Relaxed surfaces of BaSrPt2O6 (P21/c)

Miller indices refer to the conventional cell with roughly a = 9.6 Å, b = 5.6 Å, c = 11.0 Å, beta = 90.3°. A slab's termination, or an adsorbate's site, needn't be the most stable one. Unless it was free, the lattice is the bulk crystal's, which may come from another functional.

A (100) slab (8 Ba, 48 O, 16 Pt and 8 Sr atoms), relaxed in r2SCAN:
80
Lattice="5.5864 0 0 0 10.9649 0 0 0 33.459" pbc="T T F"
O 0.702 1.239 8.093
Ba 1.404 3.972 8.132
O 2.091 6.721 8.093
Ba 1.389 9.455 8.132
O 3.455 2.548 8.908
O 4.922 5.405 8.884
O 4.924 8.031 8.908
O 3.457 10.888 8.884
Pt 2.08 1.227 9.594
Pt 4.866 1.232 9.551
Pt 0.713 6.709 9.594
Pt 3.514 6.714 9.551
O 0.654 2.514 10.322
O 2.144 5.416 10.307
O 2.139 7.997 10.322
O 0.649 10.899 10.307
O 3.479 1.216 11.061
Sr 4.219 4.034 11.134
O 4.901 6.699 11.061
Sr 4.16 9.517 11.134
Sr 1.449 1.364 12.696
Sr 1.345 6.847 12.696
O 0.64 4.196 12.762
O 2.153 9.679 12.762
O 3.426 2.906 13.472
O 3.422 5.456 13.498
O 4.954 8.389 13.472
O 4.958 10.939 13.498
Pt 2.049 4.171 14.233
Pt 4.841 4.174 14.23
Pt 0.745 9.654 14.233
Pt 3.539 9.657 14.23
O 0.646 2.872 14.938
O 2.147 8.355 14.938
O 0.648 5.452 14.976
O 2.145 10.934 14.976
O 3.437 4.151 15.714
O 4.942 9.634 15.714
Ba 4.2 1.41 15.927
Ba 4.18 6.892 15.927
Ba 1.406 4.073 17.532
Ba 1.387 9.555 17.532
O 0.644 1.331 17.745
O 2.149 6.814 17.745
O 3.441 0.031 18.483
O 3.439 2.61 18.521
O 4.938 5.513 18.483
O 4.94 8.093 18.521
Pt 2.048 1.308 19.229
Pt 4.842 1.311 19.226
Pt 0.745 6.791 19.229
Pt 3.538 6.794 19.226
O 0.629 0.026 19.961
O 0.633 2.576 19.987
O 2.164 5.509 19.961
O 2.161 8.059 19.987
O 3.433 1.286 20.697
O 4.947 6.769 20.697
Sr 4.242 4.118 20.763
Sr 4.138 9.6 20.763
Sr 1.426 1.448 22.325
Sr 1.367 6.93 22.325
O 0.686 4.266 22.398
O 2.107 9.749 22.398
O 3.447 2.968 23.137
O 4.932 8.451 23.137
O 4.938 0.066 23.152
O 3.442 5.549 23.152
Pt 2.073 4.251 23.908
Pt 4.873 4.256 23.865
Pt 0.721 9.733 23.908
Pt 3.506 9.738 23.865
O 2.129 0.077 24.575
O 0.662 2.934 24.551
O 0.664 5.56 24.575
O 2.131 8.417 24.551
Ba 4.197 1.51 25.327
Ba 4.182 6.993 25.327
O 3.496 4.244 25.366
O 4.884 9.726 25.366

A (10-2) slab (12 Ba, 72 O, 24 Pt and 12 Sr atoms), relaxed in r2SCAN:
120
Lattice="5.5864 0 0 0 22.0777 0 0 0 28.6069" pbc="T T F"
O 3.51 4.253 8.04
O 4.893 9.505 8.005
O 4.87 15.292 8.04
O 3.487 20.544 8.005
Ba 4.168 1.351 8.117
Ba 4.212 12.389 8.117
Sr 4.191 6.865 8.272
Sr 4.188 17.904 8.272
O 0.65 2.911 8.789
O 2.16 8.217 8.826
O 2.156 10.834 8.761
O 2.144 13.95 8.789
O 0.633 19.256 8.826
O 0.638 21.872 8.761
O 0.648 5.529 8.882
O 2.145 16.568 8.882
Pt 0.738 9.537 9.45
Pt 2.055 20.576 9.45
Pt 2.071 4.2 9.484
Pt 4.874 4.196 9.54
Pt 3.521 9.544 9.501
Pt 0.722 15.239 9.484
Pt 3.505 15.234 9.54
Pt 4.858 20.583 9.501
O 3.453 2.877 10.2
O 4.948 8.27 10.242
O 4.936 10.84 10.2
O 4.926 13.916 10.2
O 3.432 19.309 10.242
O 3.443 21.879 10.2
O 3.44 5.48 10.279
O 4.939 16.519 10.279
O 0.705 4.17 11.015
O 2.125 9.544 10.977
O 2.088 15.209 11.015
O 0.668 20.583 10.977
Ba 1.398 1.299 11.101
Sr 1.38 6.873 11.149
Ba 1.396 12.338 11.101
Sr 1.414 17.912 11.149
Ba 4.199 4.063 12.729
Sr 4.149 9.554 12.674
Ba 4.181 15.102 12.729
Sr 4.231 20.593 12.674
O 4.933 1.177 12.813
O 4.949 6.939 12.838
O 3.446 12.216 12.813
O 3.43 17.978 12.838
O 2.154 5.64 13.528
O 0.624 10.919 13.532
O 0.639 16.679 13.528
O 2.169 21.958 13.532
O 2.156 2.454 13.59
O 2.16 8.186 13.616
O 0.637 13.493 13.59
O 0.633 19.224 13.616
Pt 0.748 1.146 14.29
Pt 3.54 1.15 14.296
Pt 0.747 6.891 14.311
Pt 3.541 6.895 14.317
Pt 2.045 12.185 14.29
Pt 4.84 12.189 14.296
Pt 2.046 17.93 14.311
Pt 4.838 17.934 14.317
O 4.949 5.587 15.017
O 3.427 10.894 14.99
O 3.43 16.625 15.017
O 4.953 21.933 14.99
O 4.947 2.401 15.079
O 4.962 8.161 15.075
O 3.432 13.44 15.079
O 3.418 19.199 15.075
O 2.156 1.102 15.769
O 2.14 6.864 15.794
O 0.637 12.141 15.769
O 0.653 17.903 15.794
Ba 1.406 3.978 15.878
Sr 1.438 9.525 15.933
Ba 1.387 15.017 15.878
Sr 1.356 20.564 15.933
Sr 4.173 1.168 17.458
Ba 4.191 6.742 17.506
Sr 4.207 12.206 17.458
Ba 4.189 17.781 17.506
O 3.498 3.871 17.592
O 3.462 9.536 17.63
O 4.881 14.91 17.592
O 4.918 20.574 17.63
O 0.647 2.561 18.328
O 2.146 13.6 18.328
O 0.66 5.163 18.407
O 0.65 8.24 18.407
O 0.638 10.81 18.365
O 2.133 16.202 18.407
O 2.143 19.279 18.407
O 2.155 21.849 18.365
Pt 2.081 3.845 19.067
Pt 4.865 3.84 19.123
Pt 2.065 9.536 19.106
Pt 0.712 14.884 19.067
Pt 3.515 14.879 19.123
Pt 0.728 20.574 19.106
Pt 4.848 9.543 19.157
Pt 3.531 20.582 19.157
O 3.442 2.512 19.725
O 4.938 13.55 19.725
O 3.443 5.13 19.818
O 3.431 8.246 19.846
O 3.427 10.863 19.781
O 4.937 16.169 19.818
O 4.949 19.285 19.846
O 4.953 21.901 19.781
Sr 1.398 1.176 20.335
Sr 1.395 12.215 20.335
Ba 1.374 6.69 20.49
Ba 1.419 17.729 20.49
O 0.717 3.788 20.567
O 0.693 9.575 20.601
O 2.076 14.826 20.567
O 2.1 20.613 20.601

A (102) slab (12 Ba, 72 O, 24 Pt and 12 Sr atoms), relaxed in r2SCAN:
120
Lattice="5.5864 0 0 0 22.2474 0 0 0 28.531" pbc="T T F"
O 3.533 8.27 7.949
O 4.847 19.393 7.949
Ba 4.181 0.028 8.062
O 3.505 2.87 8.09
Ba 4.199 11.152 8.062
O 4.874 13.994 8.09
Sr 4.256 5.522 8.344
Sr 4.123 16.646 8.344
O 0.677 9.617 8.715
O 2.116 20.74 8.715
O 0.666 1.514 8.826
O 0.67 6.997 8.774
O 2.128 12.638 8.826
O 2.124 18.12 8.774
O 0.657 4.124 8.934
O 2.137 15.247 8.934
Pt 2.094 8.318 9.388
Pt 4.897 8.322 9.443
Pt 0.699 19.441 9.388
Pt 3.482 19.445 9.443
Pt 2.077 2.798 9.543
Pt 0.716 13.921 9.543
Pt 4.881 2.789 9.585
Pt 3.499 13.912 9.585
O 3.474 9.633 10.124
O 4.906 20.757 10.124
O 3.463 7.032 10.175
O 4.916 18.156 10.175
O 3.465 1.481 10.263
O 3.459 4.064 10.338
O 4.914 12.605 10.263
O 4.92 15.188 10.338
O 0.729 8.322 10.921
O 2.064 19.446 10.921
O 0.683 2.76 11.066
Sr 1.475 5.584 11.096
Ba 1.394 11.114 11.148
O 2.11 13.883 11.066
Sr 1.318 16.708 11.096
Ba 1.399 22.238 11.148
Ba 4.209 8.396 12.64
Ba 4.171 19.519 12.64
Sr 4.194 2.792 12.682
O 4.972 5.556 12.66
Sr 4.185 13.916 12.682
O 3.407 16.68 12.66
O 4.955 0.134 12.909
O 3.425 11.258 12.909
O 2.177 4.292 13.38
O 2.165 6.839 13.423
O 0.616 15.415 13.38
O 0.628 17.963 13.423
O 0.624 9.941 13.631
O 2.17 21.065 13.631
O 2.181 1.387 13.684
O 0.612 12.511 13.684
Pt 0.763 5.546 14.143
Pt 3.558 5.546 14.141
Pt 2.03 16.669 14.143
Pt 4.822 16.67 14.141
Pt 0.765 0.089 14.39
Pt 3.556 0.089 14.388
Pt 2.029 11.213 14.39
Pt 4.823 11.213 14.388
O 4.974 4.248 14.847
O 3.406 15.372 14.847
O 4.963 6.818 14.9
O 3.417 17.941 14.9
O 3.421 9.919 15.108
O 4.958 21.043 15.108
O 4.97 1.343 15.151
O 3.409 12.467 15.151
O 2.162 5.501 15.622
O 0.632 16.625 15.622
Sr 1.401 2.843 15.849
Sr 1.392 13.966 15.849
O 2.179 0.079 15.871
Ba 1.378 8.363 15.891
O 0.614 11.203 15.871
Ba 1.416 19.487 15.891
Sr 4.268 0.051 17.435
Ba 4.192 5.645 17.383
Sr 4.112 11.174 17.435
Ba 4.187 16.768 17.383
O 3.477 2.875 17.465
O 4.903 13.999 17.465
O 4.857 8.437 17.61
O 3.522 19.56 17.61
O 0.666 1.571 18.193
O 2.127 12.695 18.193
O 0.672 4.154 18.268
O 2.121 15.278 18.268
O 2.113 7.126 18.407
O 2.123 9.726 18.356
O 0.681 18.25 18.407
O 0.67 20.85 18.356
Pt 2.088 2.846 18.946
Pt 0.705 13.97 18.946
Pt 4.87 2.837 18.988
Pt 3.509 13.961 18.988
Pt 0.689 8.437 19.088
Pt 3.493 8.441 19.143
Pt 2.104 19.561 19.088
Pt 4.887 19.565 19.143
O 3.45 1.511 19.597
O 4.93 12.635 19.597
O 3.459 4.121 19.705
O 4.921 15.245 19.705
O 4.909 7.142 19.816
O 4.917 9.762 19.757
O 3.471 18.266 19.816
O 3.463 20.886 19.757
Sr 1.463 0.113 20.187
Sr 1.33 11.236 20.187
O 0.712 2.765 20.441
O 2.081 13.889 20.441
Ba 1.388 5.606 20.469
Ba 1.405 16.73 20.469
O 2.054 8.489 20.582
O 0.739 19.613 20.582

A (011) slab (12 Ba, 72 O, 24 Pt and 12 Sr atoms), relaxed in r2SCAN with the first 52 atoms held:
120
Lattice="9.6301 0 0 -0.0976 12.3056 0 0 0 30.6292" pbc="T T F"
O 7.81 1.343 12.234
Sr 5.577 3.018 12.208
O 7.837 4.606 12.227
Ba 8.745 9.138 12.246
O 1.646 10.722 12.209
O 3.241 1.642 12.399
O 5.604 5.699 12.774
O 0.978 2.727 12.942
Pt 2.411 8.956 12.881
Pt 7.021 11.848 12.878
O 7.761 6.904 13.395
Ba 0.739 5.507 13.531
O 3.192 7.213 13.54
Sr 3.907 11.672 13.482
O 3.176 3.911 13.56
O 6.308 10.053 13.554
Pt 7.073 5.101 14.052
O 0.929 8.29 14.099
O 8.506 11.249 14.149
Pt 2.46 2.132 14.196
O 6.34 0.02 14.708
Ba 8.794 1.727 14.717
O 6.356 3.322 14.688
O 3.127 9.486 14.694
Sr 5.528 7.867 14.766
O 1.771 0.33 14.853
O 8.555 4.506 15.306
Pt 2.414 7.691 15.37
Pt 7.024 10.583 15.367
O 3.928 1.534 15.474
O 6.291 5.592 15.849
O 1.695 2.628 16.02
Sr 3.956 4.216 16.04
O 1.723 5.891 16.014
O 7.788 8.817 16.039
Ba 0.69 10.401 16.001
Pt 7.07 3.83 16.538
O 3.879 7.101 16.623
O 5.556 9.902 16.602
Pt 2.462 0.867 16.688
Sr 5.577 0.482 17.186
O 7.837 2.07 17.205
Ba 8.745 6.602 17.224
O 1.646 8.186 17.187
O 7.712 11.112 17.212
O 3.143 11.411 17.377
O 5.604 3.163 17.752
O 0.978 0.191 17.919
Pt 2.411 6.42 17.858
Pt 7.021 9.312 17.855
O 7.761 4.368 18.373
Sr 3.907 9.136 18.46
O 0.066 11.079 6.918
O 7.912 8.017 7.35
Pt 8.493 12.004 8.033
O 0.782 5.173 8.092
Pt 1.414 11.227 8.243
Ba 1.027 7.771 8.356
O 2.951 9.865 8.474
O 6.567 12.216 8.608
O 3.076 6.432 8.737
Pt 7.237 7.522 8.9
O 8.632 1.319 9.159
Sr 4.036 1.899 9.203
Pt 2.251 4.771 9.228
Ba 8.515 3.968 9.56
O 2.735 12.075 9.593
O 6.42 5.866 9.726
O 6.233 2.499 9.912
O 1.658 2.86 9.92
Sr 5.588 10.329 9.995
O 8.549 6.996 10.313
Pt 2.426 10.247 10.347
Pt 7.132 0.787 10.361
O 3.866 4.09 10.468
O 6.337 8.072 10.728
Sr 3.99 6.701 11.032
O 1.774 8.416 11.005
O 1.687 5.119 11.079
O 7.808 11.298 11.081
Ba 0.72 0.611 11.2
Pt 7.091 6.354 11.544
O 5.637 0.108 11.588
Pt 2.444 3.396 11.71
O 3.872 9.641 11.673
Ba 0.675 2.942 18.409
O 3.194 1.371 18.51
O 3.157 4.679 18.5
O 6.305 7.559 18.576
Pt 7.042 2.583 19.036
O 0.918 5.755 19.04
O 8.536 8.71 19.043
Pt 2.377 11.909 19.181
O 6.246 0.879 19.639
O 6.289 9.934 19.636
O 3.107 6.954 19.667
Sr 5.544 5.498 19.8
O 1.668 10.176 19.935
Ba 8.778 11.45 19.901
O 8.453 1.91 20.308
Pt 2.353 5.102 20.381
Pt 7.048 8.188 20.398
O 3.827 11.256 20.375
O 6.21 3.067 20.787
O 1.532 3.342 20.76
O 7.819 6.42 20.855
Ba 0.643 7.941 20.907
O 1.78 0.071 21
Sr 3.679 2.01 20.991
O 3.886 4.475 21.246
O 5.443 7.843 21.276
Pt 6.83 1.194 21.496
Ba 8.836 4.229 21.682
O 8.003 9.16 21.728
O 1.326 5.719 21.845
Pt 2.541 10.711 21.786
Sr 5.729 10.465 22.146
O 7.654 12.066 22.242
O 5.268 0.687 22.442
O 3.357 10.17 23.261

A (112) slab (12 Ba, 72 O, 24 Pt and 12 Sr atoms), relaxed in r2SCAN:
120
Lattice="11.1332 0 0 5.5219 14.6482 0 0 0 26.802" pbc="T T F"
O 6.807 3.554 7.449
O 4.346 9.007 7.608
Pt 3.318 7.831 8.43
O 10.128 13.324 8.371
O 12.145 11.565 8.476
O 12.463 7.498 8.749
Pt 10.249 11.453 8.692
O 1.139 1.103 8.771
O 3.125 5.814 8.82
O 10.13 9.342 9.021
O 8.191 11.148 8.98
O 15.119 13.17 9.05
O 5.278 1.829 9.141
Pt 10.752 0.164 9.177
Pt 6.647 3.386 9.196
Sr 12.29 13.897 9.328
Ba 2.805 3.123 9.386
Ba 5.66 10.702 9.377
O 7.979 4.832 9.619
Sr 9.6 6.763 9.732
O 11.441 4.695 9.931
O 7.365 8.28 10.136
Sr 12.431 9.766 10.101
Ba 8.23 13.696 10.086
Pt 12.852 6.188 10.178
Sr 9.499 2.848 10.335
Ba 5.62 6.259 10.319
Pt 8.728 9.785 10.36
O 3.053 7.635 10.452
O 10.061 11.231 10.639
O 9.573 0.2 10.748
O 7.217 2.204 10.8
O 5.373 3.778 10.817
Pt 14.987 12.856 11.024
Pt 5.286 1.796 11.142
O 5.827 12.767 11.053
O 14.81 10.84 11.243
O 12.948 12.632 11.371
O 3.302 1.478 11.506
O 10.755 14.452 11.491
O 2.237 4.847 11.623
O 11.454 6.593 11.632
O 9.29 8.45 11.806
O 7.401 10.204 11.851
Pt 11.399 4.601 11.972
Pt 7.328 8.215 12.196
O 11.327 2.599 12.298
O 9.411 4.304 12.391
O 7.273 6.204 12.568
O 5.359 7.934 12.611
O 12.116 9.725 12.58
Pt 13.482 11.226 12.747
O 8.129 13.311 12.802
Pt 3.917 0.197 12.983
Ba 0.067 0.009 13.07
Sr 9.69 11.035 13.133
O 14.828 12.698 13.065
O 5.275 1.71 13.202
Sr 6.928 3.67 13.268
Ba 2.797 7.188 13.258
Ba 5.528 10.664 13.544
Sr 12.53 14.183 13.534
O 8.661 1.494 13.6
Ba 2.737 3.195 13.732
O 4.63 5.154 13.737
Sr 9.768 6.818 13.669
Pt 10.019 3.007 13.819
O 11.33 4.541 14
Pt 5.976 6.626 14.055
O 7.343 8.128 14.222
O 14.099 9.919 14.191
O 12.185 11.648 14.234
O 10.047 13.548 14.411
O 2.61 0.605 14.504
Pt 12.13 9.637 14.605
Pt 8.06 13.251 14.83
O 12.057 7.649 14.951
O 10.168 9.402 14.996
O 8.004 11.26 15.17
O 6.088 13.006 15.179
O 10.635 1.726 15.296
O 8.703 3.4 15.311
O 6.51 5.22 15.431
O 4.648 7.012 15.559
Pt 8.65 1.408 15.66
O 2.498 5.086 15.749
Pt 4.472 4.997 15.778
O 6.72 1 16.002
O 14.085 14.074 15.985
O 4.363 3.004 16.054
O 9.397 6.621 16.163
O 5.272 10.217 16.35
Pt 10.73 8.068 16.442
Sr 4.437 0.357 16.467
Ba 13.839 11.593 16.483
Pt 6.606 11.665 16.624
Ba 11.228 4.157 16.716
Sr 7.028 8.086 16.701
O 12.093 9.572 16.666
O 8.017 13.158 16.871
Sr 9.858 11.089 17.07
O 11.479 13.02 17.183
Ba 11.131 0.081 17.416
Ba 13.799 7.15 17.425
Sr 7.169 3.956 17.474
Pt 3.184 3.04 17.625
Pt 12.811 14.467 17.606
O 8.658 1.376 17.661
O 4.339 4.682 17.752
O 11.267 6.704 17.822
O 9.328 8.51 17.781
O 1.664 2.101 18.031
O 5.2 12.038 17.982
Pt 9.21 6.399 18.11
O 6.996 10.355 18.053
O 7.314 6.287 18.326
O 9.331 4.529 18.431
Pt 5.007 10.022 18.372
O 3.979 8.845 19.194
O 12.652 14.299 19.353

A (210) slab (12 Ba, 72 O, 24 Pt and 12 Sr atoms), relaxed in r2SCAN:
120
Lattice="10.9649 0 0 0.0857 14.7501 0 0 0 26.6677" pbc="T T F"
O 2.657 13.35 8.2
O 10.973 13.38 8.151
O 5.547 5.8 8.276
O 2.892 5.846 8.379
Pt 4.252 7.162 8.542
Pt 1.328 14.692 8.47
O 2.564 1.571 8.725
O 9.36 6.365 8.747
O 10.897 1.56 8.832
O 6.925 13.896 8.806
O 2.941 8.786 8.851
O 5.597 8.769 8.853
O 6.919 2.966 9.036
O 9.653 10.115 9.022
Ba 1.459 11.194 9.004
Pt 6.612 0.967 9.054
Sr 4.124 3.862 9.195
Pt 9.656 8.051 9.292
Ba 6.957 11.047 9.31
Sr 9.547 3.599 9.552
O 1.173 4.254 9.919
O 4.276 11.455 9.976
Pt 1.312 2.227 10.132
Sr 6.821 6.789 10.114
Sr 1.605 6.905 10.147
Ba 4.117 14.228 10.071
Ba 9.496 14.364 10.072
Pt 4.266 9.432 10.212
O 1.362 0.249 10.42
O 4.233 7.467 10.496
O 5.624 1.674 10.6
O 10.978 8.841 10.605
O 8.505 8.794 10.751
Pt 6.856 3.185 11.024
Pt 9.74 10.365 11.024
O 8.363 1.925 11.103
O 5.479 4.73 11.293
O 11.012 11.911 11.333
O 8.061 4.784 11.352
O 8.44 11.889 11.406
O 2.643 2.908 11.51
O 0.08 2.821 11.647
O 3.005 10.036 11.712
O 5.598 10.05 11.662
Pt 1.306 4.38 11.939
Pt 4.3 11.556 12.008
O 2.559 5.971 12.326
O 10.969 5.913 12.351
O 3.001 13.076 12.41
O 5.597 13.091 12.374
O 6.712 7.353 12.626
O 9.718 14.518 12.697
Pt 6.735 5.337 12.812
Pt 9.758 12.505 12.853
Ba 1.484 0.637 13.128
Ba 6.921 0.556 13.074
O 6.766 3.33 13.067
Sr 4.085 7.952 13.098
O 9.79 10.486 13.06
Sr 9.579 7.933 13.217
Ba 9.481 3.595 13.54
Sr 1.472 11.048 13.451
O 4.199 0.902 13.6
Ba 4.043 3.675 13.593
O 1.261 8.496 13.608
Sr 6.965 11.03 13.569
Pt 1.292 6.477 13.815
Pt 4.315 13.644 13.855
O 1.333 4.464 13.971
O 4.338 11.629 14.042
O 5.454 5.89 14.293
O 8.05 5.906 14.257
O 8.491 13.011 14.341
O 0.081 13.069 14.317
Pt 6.75 7.425 14.659
Pt 9.745 14.602 14.729
O 10.885 1.411 15.021
O 5.453 8.932 15.006
O 8.045 8.946 14.956
O 8.322 1.323 15.157
O 2.611 7.093 15.262
O 11.003 7.071 15.334
O 2.99 14.198 15.316
O 5.572 14.252 15.375
Pt 4.109 1.047 15.643
O 2.602 2.307 15.565
Pt 1.311 8.616 15.644
O 2.545 10.188 15.916
O 5.341 2.558 16.068
O 0.073 10.141 16.063
O 9.603 3.982 16.247
O 6.818 11.514 16.171
Pt 9.653 2.004 16.536
Pt 6.785 9.55 16.456
Sr 9.446 12.076 16.521
Ba 1.555 4.618 16.596
Ba 6.933 4.753 16.597
Sr 4.23 12.192 16.554
O 6.775 7.527 16.691
O 9.878 14.727 16.748
Sr 1.417 0.633 17.116
Ba 4.094 7.934 17.358
Pt 1.394 10.931 17.376
Sr 6.841 0.369 17.472
O 4.046 1.265 17.631
Pt 4.353 3.265 17.614
O 1.397 8.867 17.646
Ba 9.592 7.787 17.664
O 0.068 2.671 17.836
O 5.454 10.212 17.815
O 8.11 10.196 17.817
O 8.401 2.661 17.942
O 4.126 5.086 17.861
O 1.691 12.617 17.921
Pt 6.798 11.82 18.126
Pt 9.722 4.29 18.198
O 8.159 13.135 18.289
O 5.504 13.182 18.391
O 0.077 5.602 18.517
O 8.394 5.632 18.467

A (11-2) slab (12 Ba, 72 O, 24 Pt and 12 Sr atoms), relaxed in r2SCAN with the first 46 atoms held:
120
Lattice="11.1332 0 0 5.4424 14.5835 0 0 0 26.8057" pbc="T T F"
O 10.716 12.832 11.533
O 4.524 7.278 11.64
O 6.386 9.014 11.564
O 8.807 11.108 11.593
O 3.721 4.119 11.807
O 10.571 0.289 11.854
O 1.859 2.383 11.883
O 14.105 13.149 11.914
Pt 8.593 0.561 12.223
Pt 1.759 4.391 12.183
O 8.484 2.572 12.533
O 12.798 6.407 12.522
O 6.615 0.844 12.617
O 10.903 4.668 12.565
O 8.024 13.925 12.82
O 14.852 10.073 12.855
Pt 9.387 12.433 13.038
Pt 5.087 8.603 13.08
Sr 4.184 1.562 13.192
Sr 12.433 8.897 13.242
O 10.77 10.939 13.241
Ba 8.312 5.165 13.261
O 6.451 7.103 13.294
Ba 5.457 12.468 13.274
Ba 11.119 2.115 13.806
O 5.806 3.644 13.839
Sr 4.143 5.686 13.838
O 10.125 7.48 13.786
Ba 8.263 9.419 13.819
Sr 12.392 13.022 13.888
Pt 7.188 2.151 14.042
Pt 11.489 5.98 14
O 1.723 4.51 14.225
O 8.551 0.658 14.26
O 5.672 9.915 14.515
O 8.091 12.011 14.547
O 9.96 13.739 14.463
O 3.777 8.176 14.558
Pt 14.816 10.192 14.897
Pt 7.983 14.023 14.856
O 2.47 1.434 15.166
O 14.716 12.201 15.197
O 6.004 14.294 15.226
O 12.854 10.464 15.273
O 12.051 7.305 15.44
O 7.768 3.476 15.487
O 8.106 5.415 7.535
O 12.034 8.995 7.487
O 6.495 1.791 7.902
O 7.56 11.78 8.247
O 5.594 9.979 8.529
O 10.491 14.072 8.546
Pt 4.917 1.376 8.639
Pt 5.747 11.867 8.7
O 2.859 1.477 8.918
O 5.668 13.943 9.02
O 4.574 3.405 9.062
O 14.847 12.184 9.063
O 6.461 6.965 9.239
Pt 12.08 9.197 9.227
O 10.714 10.758 9.206
Pt 7.938 5.497 9.278
Ba 8.013 9.418 9.283
Sr 12.413 12.873 9.546
O 13.402 7.801 9.63
Ba 11.101 2.012 9.655
O 9.246 4.073 9.724
Sr 4.034 5.819 9.692
Ba 8.394 13.532 9.976
O 1.805 4.29 10.141
O 8.619 0.482 10.19
Sr 7.121 2.665 10.317
Ba 11.061 6.236 10.292
Sr 3.954 9.714 10.305
Pt 3.209 2.815 10.363
Pt 15.424 13.542 10.41
O 4.579 1.406 10.608
O 5.57 12.036 10.654
O 8.462 6.741 10.83
O 12.701 10.44 10.754
O 6.726 5.043 10.895
O 10.918 8.824 10.885
Pt 6.508 7.025 11.239
Pt 10.759 10.814 11.196
O 10.19 5.575 15.526
O 5.856 1.773 15.563
Pt 10.024 7.571 15.814
O 3.782 3.847 15.932
Pt 5.732 3.772 15.85
O 8.052 7.535 15.896
O 9.97 9.578 16.149
O 5.629 5.757 16.161
O 12.162 13.225 16.207
O 10.933 2.504 16.425
Sr 9.952 12.168 16.524
Sr 12.743 4.736 16.634
Pt 1.076 1 16.685
Ba 5.761 8.392 16.705
Pt 13.395 11.799 16.724
Ba 8.403 0.877 16.905
O 14.784 10.24 16.945
O 7.955 14.084 16.896
Sr 12.526 8.787 17.338
Sr 4.014 1.732 17.373
Ba 8.226 5.306 17.423
Ba 5.536 12.462 17.457
Pt 4.41 5.67 17.726
Pt 8.78 9.478 17.723
O 5.631 4.026 17.849
O 10.002 7.849 17.814
O 10.834 0.297 17.876
O 1.574 2.395 18.025
O 2.888 6.694 18.002
O 7.226 10.399 18.088
O 12.057 11.403 18.156
Pt 10.805 3.076 18.323
O 13.854 12.995 18.254
Pt 11.988 13.282 18.848
O 5.427 0.077 19.021
O 9.402 3.747 19.212

A (100) slab (8 Ba, 48 O, 16 Pt and 8 Sr atoms), relaxed in r2SCAN:
80
Lattice="5.5864 0 0 0 10.9649 0 0 0 33.4633" pbc="T T F"
O 0.715 4.168 7.921
O 2.078 9.651 7.921
Sr 1.401 1.409 8.183
Sr 1.393 6.892 8.183
O 3.428 2.849 8.699
O 3.428 5.47 8.715
O 4.952 8.331 8.699
O 4.951 10.952 8.715
Pt 2.075 4.155 9.418
Pt 4.857 4.155 9.355
Pt 0.718 9.638 9.418
Pt 3.522 9.637 9.355
O 0.654 2.85 10.108
O 0.656 5.452 10.129
O 2.139 8.333 10.108
O 2.137 10.934 10.129
O 3.49 4.142 10.895
O 4.89 9.625 10.895
Ba 4.184 1.398 11.136
Ba 4.196 6.881 11.136
Ba 1.42 4.074 12.7
Ba 1.374 9.557 12.7
O 0.649 1.337 12.931
O 2.144 6.82 12.931
O 3.441 0.031 13.661
O 3.44 2.612 13.72
O 4.939 5.514 13.661
O 4.94 8.094 13.72
Pt 2.05 1.303 14.419
Pt 4.845 1.307 14.414
Pt 0.743 6.786 14.419
Pt 3.535 6.789 14.414
O 0.632 0.015 15.136
O 2.161 5.498 15.136
O 0.635 2.565 15.187
O 2.158 8.048 15.187
O 3.437 1.27 15.883
Sr 4.232 4.111 15.929
O 4.943 6.752 15.883
Sr 4.148 9.593 15.929
Sr 1.439 1.457 17.534
Sr 1.355 6.94 17.534
O 0.643 4.298 17.58
O 2.15 9.781 17.58
O 4.954 0.071 18.327
O 3.429 3.003 18.277
O 3.425 5.553 18.327
O 4.951 8.485 18.277
Pt 2.051 4.262 19.049
Pt 4.843 4.265 19.045
Pt 0.742 9.744 19.049
Pt 3.536 9.747 19.045
O 0.647 2.956 19.743
O 2.147 8.439 19.743
O 2.146 0.054 19.803
O 0.647 5.537 19.803
O 3.442 4.231 20.532
O 4.937 9.713 20.532
Ba 4.213 1.494 20.763
Ba 4.167 6.977 20.763
Ba 1.39 4.17 22.327
Ba 1.403 9.653 22.327
O 0.697 1.426 22.568
O 2.096 6.909 22.568
O 3.45 0.117 23.335
O 4.93 5.599 23.335
O 3.447 2.718 23.355
O 4.932 8.201 23.355
Pt 4.868 1.413 24.045
Pt 3.511 6.895 24.045
Pt 2.064 1.413 24.109
Pt 0.729 6.896 24.109
O 0.635 0.098 24.749
O 2.158 5.581 24.749
O 0.635 2.72 24.765
O 2.159 8.202 24.765
Sr 4.194 4.159 25.28
Sr 4.186 9.642 25.28
O 3.508 1.4 25.542
O 4.872 6.882 25.542
